Relaxed crystal structures

Li3Cu2Al3 (R3m), relaxed in r2SCAN:
{"group": "R3m", "cell": {"a": 4.214, "c": 20.77}, "sites": [["Li", "3a", 0, 0, 0], ["Li", "3a", 0, 0, 0.1231], ["Li", "3a", 0, 0, 0.4948], ["Cu", "3a", 0, 0, 0.2498], ["Cu", "3a", 0, 0, 0.7446], ["Al", "3a", 0, 0, 0.3727], ["Al", "3a", 0, 0, 0.6222], ["Al", "3a", 0, 0, 0.8717]]}

CeAuAl4Ge2 (R-3m), relaxed in r2SCAN:
{"group": "R-3m", "cell": {"a": 4.233, "c": 31.723}, "sites": [["Ce", "3a", 0, 0, 0], ["Au", "3b", 0, 0, 0.5], ["Al", "6c", 0, 0, 0.1917], ["Al", "6c", 0, 0, 0.4185], ["Ge", "6c", 0, 0, 0.2748]]}

ErAuAl4Ge2 (R-3m), relaxed in r2SCAN:
{"group": "R-3m", "cell": {"a": 4.198, "c": 30.709}, "sites": [["Er", "3a", 0, 0, 0], ["Au", "3b", 0, 0, 0.5], ["Al", "6c", 0, 0, 0.1928], ["Al", "6c", 0, 0, 0.4161], ["Ge", "6c", 0, 0, 0.2785]]}

Li2CdAl (Pmma), relaxed in r2SCAN:
{"group": "Pmma", "cell": {"a": 4.488, "b": 4.556, "c": 6.662}, "sites": [["Li", "2e", 0.25, 0, 0.1193], ["Li", "2f", 0.25, 0.5, 0.3716], ["Cd", "2e", 0.25, 0, 0.637], ["Al", "2f", 0.25, 0.5, 0.8845]]}

Ti2CuAl5 (Pbam), relaxed in r2SCAN:
{"group": "Pbam", "cell": {"a": 5.514, "b": 10.997, "c": 3.929}, "sites": [["Ti", "4g", 0.227, 0.3684, 0], ["Cu", "2b", 0, 0, 0.5], ["Al", "2d", 0, 0.5, 0.5], ["Al", "4g", 0.2244, 0.1158, 0], ["Al", "4h", 0.0173, 0.7568, 0.5]]}
